Relaxed structures from a DFT study of CH3CH2NHCH3 adsorbed on Ni/Si-terminated NiSi(111)

They can include metastable forms and reference structures, such as a clean host or a free molecule. Learned potentials proposed many of the starting structures, and made any amorphous part.

A slab (C3H9NNi42Si48), relaxed in rev-vdW-DF2 with the first 51 atoms held:
103
Lattice="12.2077 0 0 -3.6401 9.4845 0 0 0 25" pbc="T T F"
Si 10.925 0.632 6
Si 5.643 3.794 6
Si 0.36 6.955 6
Ni 10.224 2.833 6.214
Ni 4.942 5.995 6.214
Ni -0.341 9.156 6.214
Si 5.426 0.475 6.349
Si 0.144 3.637 6.349
Si 7.069 6.798 6.349
Si 1.746 1.488 6.425
Si 8.671 4.65 6.425
Si 3.389 7.811 6.425
Ni 3.874 2.291 6.56
Ni -1.409 5.453 6.56
Ni 5.516 8.614 6.56
Si 8.455 1.331 6.774
Si 3.172 4.492 6.774
Si -2.11 7.654 6.774
Ni 6.365 2.25 7.511
Ni 1.083 5.412 7.511
Ni 8.008 8.573 7.511
Ni -0.119 1.743 7.78
Ni 6.806 4.905 7.78
Ni 1.523 8.066 7.78
Si 9.998 2.662 8.517
Si 4.716 5.824 8.517
Si -0.567 8.985 8.517
Ni 2.372 1.702 8.731
Ni 9.297 4.863 8.731
Ni 4.015 8.025 8.731
Si 6.102 0.357 8.942
Si 4.499 2.505 8.866
Si 0.82 3.518 8.942
Si -0.783 5.667 8.866
Si 7.745 6.68 8.942
Si 6.142 8.828 8.866
Ni 8.229 1.16 9.077
Ni 2.947 4.321 9.077
Ni -2.336 7.483 9.077
Si 0.603 0.2 9.291
Si 7.528 3.361 9.291
Si 2.246 6.522 9.291
Ni 10.721 1.119 10.028
Ni 5.438 4.28 10.028
Ni 0.156 7.441 10.028
Ni 4.236 0.612 10.296
Ni -1.046 3.773 10.296
Ni 5.879 6.934 10.296
Si 2.147 1.531 11.033
Si 9.072 4.692 11.033
Si 3.789 7.854 11.033
Ni 6.726 0.553 11.219
Ni 1.444 3.717 11.224
Ni 8.348 6.893 11.268
Si 8.857 1.351 11.408
Si 3.582 4.507 11.428
Si -1.709 7.664 11.416
Si 5.167 2.364 11.488
Si -0.111 5.526 11.493
Si 6.808 8.71 11.458
Ni 0.379 0.009 11.583
Ni 7.302 3.167 11.579
Ni 2.027 6.33 11.582
Si -0.313 2.231 11.793
Si 6.612 5.377 11.755
Si 1.322 8.546 11.798
Ni 9.777 3.138 12.536
Ni -0.793 9.459 12.536
Ni 4.472 6.296 12.59
Ni 4.929 8.947 12.845
Ni 3.284 2.611 12.864
Ni -1.997 5.772 12.863
Si 6.543 0.286 13.601
Si 1.271 3.467 13.628
Ni 5.731 2.509 13.713
Ni 0.423 5.686 13.725
Si 8.181 6.571 13.656
Ni 7.379 8.833 13.69
Si 0.947 0.044 13.934
Si 7.871 3.184 13.935
Ni 6.425 4.993 13.93
Si 9.522 1.24 14.003
Ni -0.483 1.859 13.986
Si 4.217 4.379 14.032
Si 2.549 6.366 13.952
Si -1.069 7.568 14.029
Ni 1.134 8.191 13.996
Si 5.839 7.257 14.189
Si 4.191 0.908 14.253
Si -1.094 4.061 14.257
H 4.431 6.554 15.973
N 5.243 7.193 16.081
H 3.858 8.788 16.073
H 6.494 5.56 16.491
H 7.958 7.657 16.454
H 5.507 9.235 16.602
C 4.728 8.465 16.658
C 6.204 6.491 17.006
C 7.426 7.32 17.356
H 4.433 8.301 17.705
H 5.636 6.218 17.912
H 8.116 6.7 17.945
H 7.174 8.205 17.956

A slab (C3H9NNi42Si48), relaxed in rev-vdW-DF2 with the first 51 atoms held:
103
Lattice="12.2077 0 0 -3.6401 9.4845 0 0 0 25" pbc="T T F"
Si 10.925 0.632 6
Si 5.643 3.794 6
Si 0.36 6.955 6
Ni 10.224 2.833 6.214
Ni 4.942 5.995 6.214
Ni -0.341 9.156 6.214
Si 5.426 0.475 6.349
Si 0.144 3.637 6.349
Si 7.069 6.798 6.349
Si 1.746 1.488 6.425
Si 8.671 4.65 6.425
Si 3.389 7.811 6.425
Ni 3.874 2.291 6.56
Ni -1.409 5.453 6.56
Ni 5.516 8.614 6.56
Si 8.455 1.331 6.774
Si 3.172 4.492 6.774
Si -2.11 7.654 6.774
Ni 6.365 2.25 7.511
Ni 1.083 5.412 7.511
Ni 8.008 8.573 7.511
Ni -0.119 1.743 7.78
Ni 6.806 4.905 7.78
Ni 1.523 8.066 7.78
Si 9.998 2.662 8.517
Si 4.716 5.824 8.517
Si -0.567 8.985 8.517
Ni 2.372 1.702 8.731
Ni 9.297 4.863 8.731
Ni 4.015 8.025 8.731
Si 6.102 0.357 8.942
Si 4.499 2.505 8.866
Si 0.82 3.518 8.942
Si -0.783 5.667 8.866
Si 7.745 6.68 8.942
Si 6.142 8.828 8.866
Ni 8.229 1.16 9.077
Ni 2.947 4.321 9.077
Ni -2.336 7.483 9.077
Si 0.603 0.2 9.291
Si 7.528 3.361 9.291
Si 2.246 6.522 9.291
Ni 10.721 1.119 10.028
Ni 5.438 4.28 10.028
Ni 0.156 7.441 10.028
Ni 4.236 0.612 10.296
Ni -1.046 3.773 10.296
Ni 5.879 6.934 10.296
Si 2.147 1.531 11.033
Si 9.072 4.692 11.033
Si 3.789 7.854 11.033
Ni 1.444 3.714 11.216
Ni 8.369 6.879 11.224
Ni 6.706 0.57 11.269
Si 8.857 1.341 11.415
Si 3.575 4.513 11.407
Si -1.701 7.667 11.429
Si 5.166 2.388 11.459
Si -0.116 5.526 11.489
Si 6.814 8.688 11.494
Ni 0.385 0.007 11.582
Ni 7.304 3.17 11.585
Ni 2.019 6.33 11.581
Si -0.322 2.223 11.797
Si 6.613 5.392 11.793
Si 1.33 8.54 11.753
Ni 9.771 3.136 12.537
Ni 4.496 6.299 12.535
Ni -0.812 9.457 12.589
Ni 3.287 2.626 12.842
Ni -1.998 5.773 12.865
Ni 4.928 8.934 12.863
Si 1.255 3.449 13.592
Si 8.198 6.628 13.628
Si 6.544 0.254 13.664
Ni 5.736 2.51 13.694
Ni 0.447 5.671 13.714
Ni 7.351 8.848 13.725
Si 7.871 3.202 13.938
Si 2.591 6.339 13.937
Ni 1.147 8.149 13.923
Si 0.91 0.048 13.952
Si 9.498 1.244 14.027
Ni -0.509 1.868 13.995
Si 4.242 4.402 14.004
Ni 6.445 5.02 13.985
Si -1.063 7.542 14.039
Si 4.199 0.928 14.177
Si -1.093 4.071 14.257
Si 5.833 7.222 14.255
H 2.436 2.549 15.8
H 2.939 0.124 16.052
N 3.664 0.867 16.081
C 3.018 2.11 16.623
H 1.475 8.894 16.586
H 5.605 1.106 16.878
H 3.831 2.81 16.867
C 4.776 0.388 16.95
H 1.304 1.134 17.519
C 2.108 1.829 17.807
H 4.435 0.305 17.99
H 1.63 2.768 18.121
H 2.643 1.419 18.674

A slab (C3H9NNi42Si48), relaxed in rev-vdW-DF2 with the first 51 atoms held:
103
Lattice="12.2077 0 0 -3.6401 9.4845 0 0 0 25" pbc="T T F"
Si 10.925 0.632 6
Si 5.643 3.794 6
Si 0.36 6.955 6
Ni 10.224 2.833 6.214
Ni 4.942 5.995 6.214
Ni -0.341 9.156 6.214
Si 5.426 0.475 6.349
Si 0.144 3.637 6.349
Si 7.069 6.798 6.349
Si 1.746 1.488 6.425
Si 8.671 4.65 6.425
Si 3.389 7.811 6.425
Ni 3.874 2.291 6.56
Ni -1.409 5.453 6.56
Ni 5.516 8.614 6.56
Si 8.455 1.331 6.774
Si 3.172 4.492 6.774
Si -2.11 7.654 6.774
Ni 6.365 2.25 7.511
Ni 1.083 5.412 7.511
Ni 8.008 8.573 7.511
Ni -0.119 1.743 7.78
Ni 6.806 4.905 7.78
Ni 1.523 8.066 7.78
Si 9.998 2.662 8.517
Si 4.716 5.824 8.517
Si -0.567 8.985 8.517
Ni 2.372 1.702 8.731
Ni 9.297 4.863 8.731
Ni 4.015 8.025 8.731
Si 6.102 0.357 8.942
Si 4.499 2.505 8.866
Si 0.82 3.518 8.942
Si -0.783 5.667 8.866
Si 7.745 6.68 8.942
Si 6.142 8.828 8.866
Ni 8.229 1.16 9.077
Ni 2.947 4.321 9.077
Ni -2.336 7.483 9.077
Si 0.603 0.2 9.291
Si 7.528 3.361 9.291
Si 2.246 6.522 9.291
Ni 10.721 1.119 10.028
Ni 5.438 4.28 10.028
Ni 0.156 7.441 10.028
Ni 4.236 0.612 10.296
Ni -1.046 3.773 10.296
Ni 5.879 6.934 10.296
Si 2.147 1.531 11.033
Si 9.072 4.692 11.033
Si 3.789 7.854 11.033
Ni 6.726 0.556 11.224
Ni 8.369 6.876 11.216
Ni 1.423 3.731 11.269
Si 8.864 1.344 11.429
Si 3.574 4.503 11.415
Si -1.708 7.675 11.407
Si 5.172 2.365 11.494
Si -0.117 5.549 11.459
Si 6.809 8.687 11.489
Ni 0.377 0.007 11.581
Ni 7.31 3.168 11.582
Ni 2.022 6.331 11.585
Si -0.312 2.216 11.753
Si 6.604 5.384 11.797
Si 1.33 8.553 11.793
Ni 4.489 6.298 12.537
Ni -0.787 9.461 12.535
Ni 9.753 3.134 12.589
Ni -1.996 5.787 12.842
Ni 3.286 2.611 12.863
Ni 4.927 8.935 12.865
Si 6.556 0.305 13.629
Si 8.18 6.611 13.592
Ni 5.709 2.525 13.725
Si 1.261 3.415 13.663
Ni 0.453 5.671 13.694
Ni 7.372 8.832 13.714
Si 0.948 0.016 13.938
Ni -0.496 1.826 13.923
Si 2.589 6.364 13.938
Si 9.502 1.218 14.039
Si 7.835 3.209 13.952
Si 4.215 4.406 14.027
Ni 6.416 5.03 13.994
Si -1.041 7.563 14.005
Ni 1.162 8.181 13.986
Si -1.084 4.09 14.176
Si 4.191 0.899 14.255
Si 5.831 7.232 14.257
H 9.336 5.688 15.796
H 9.872 3.276 16.052
N 10.589 4.026 16.08
H -0.149 2.588 16.586
C 9.929 5.263 16.619
H 0.318 4.29 16.881
H -1.474 5.976 16.853
C -0.501 3.561 16.951
H 8.237 4.265 17.534
C 9.03 4.979 17.81
H -0.842 3.472 17.99
H 8.537 5.912 18.116
H 9.576 4.587 18.68

A slab (C3H9NNi42Si48), relaxed in rev-vdW-DF2 with the first 51 atoms held:
103
Lattice="12.2077 0 0 -3.6401 9.4845 0 0 0 25" pbc="T T F"
Si 10.925 0.632 6
Si 5.643 3.794 6
Si 0.36 6.955 6
Ni 10.224 2.833 6.214
Ni 4.942 5.995 6.214
Ni -0.341 9.156 6.214
Si 5.426 0.475 6.349
Si 0.144 3.637 6.349
Si 7.069 6.798 6.349
Si 1.746 1.488 6.425
Si 8.671 4.65 6.425
Si 3.389 7.811 6.425
Ni 3.874 2.291 6.56
Ni -1.409 5.453 6.56
Ni 5.516 8.614 6.56
Si 8.455 1.331 6.774
Si 3.172 4.492 6.774
Si -2.11 7.654 6.774
Ni 6.365 2.25 7.511
Ni 1.083 5.412 7.511
Ni 8.008 8.573 7.511
Ni -0.119 1.743 7.78
Ni 6.806 4.905 7.78
Ni 1.523 8.066 7.78
Si 9.998 2.662 8.517
Si 4.716 5.824 8.517
Si -0.567 8.985 8.517
Ni 2.372 1.702 8.731
Ni 9.297 4.863 8.731
Ni 4.015 8.025 8.731
Si 6.102 0.357 8.942
Si 4.499 2.505 8.866
Si 0.82 3.518 8.942
Si -0.783 5.667 8.866
Si 7.745 6.68 8.942
Si 6.142 8.828 8.866
Ni 8.229 1.16 9.077
Ni 2.947 4.321 9.077
Ni -2.336 7.483 9.077
Si 0.603 0.2 9.291
Si 7.528 3.361 9.291
Si 2.246 6.522 9.291
Ni 10.721 1.119 10.028
Ni 5.438 4.28 10.028
Ni 0.156 7.441 10.028
Ni 4.236 0.612 10.296
Ni -1.046 3.773 10.296
Ni 5.879 6.934 10.296
Si 2.147 1.531 11.033
Si 9.072 4.692 11.033
Si 3.789 7.854 11.033
Ni 6.725 0.552 11.222
Ni 1.445 3.718 11.222
Ni 8.347 6.894 11.276
Si 8.856 1.349 11.405
Si 3.582 4.507 11.426
Si -1.709 7.663 11.416
Si 5.167 2.364 11.487
Si -0.112 5.526 11.494
Si 6.807 8.71 11.458
Ni 0.38 0.008 11.584
Ni 7.302 3.167 11.578
Ni 2.027 6.33 11.582
Si -0.31 2.231 11.789
Si 6.614 5.378 11.753
Si 1.322 8.546 11.8
Ni 9.779 3.139 12.53
Ni -0.794 9.458 12.536
Ni 4.474 6.294 12.59
Ni 4.931 8.942 12.849
Ni 3.284 2.607 12.861
Ni -1.998 5.77 12.864
Si 6.543 0.276 13.609
Si 1.272 3.467 13.625
Ni 5.734 2.504 13.712
Ni 0.422 5.684 13.724
Si 8.186 6.568 13.676
Ni 7.383 8.825 13.69
Si 0.948 0.04 13.938
Si 7.873 3.184 13.934
Ni 6.423 4.988 13.923
Si 9.526 1.245 13.982
Ni -0.478 1.857 13.98
Si 4.216 4.373 14.021
Si 2.547 6.363 13.951
Si -1.068 7.565 14.027
Ni 1.134 8.187 13.998
Si 5.845 7.251 14.194
Si 4.192 0.906 14.252
Si -1.094 4.057 14.26
H 4.323 6.686 15.928
H 4.363 9.1 15.972
N 5.222 7.187 16.079
H 6.095 5.313 16.517
H 6.87 9.332 16.561
C 4.869 8.495 16.739
C 6.062 6.32 16.952
H 7.081 6.722 16.994
C 6.071 9.227 17.31
H 4.131 8.269 17.527
H 9.401 0.756 17.6
H 5.627 6.282 17.963
H 6.479 8.73 18.201
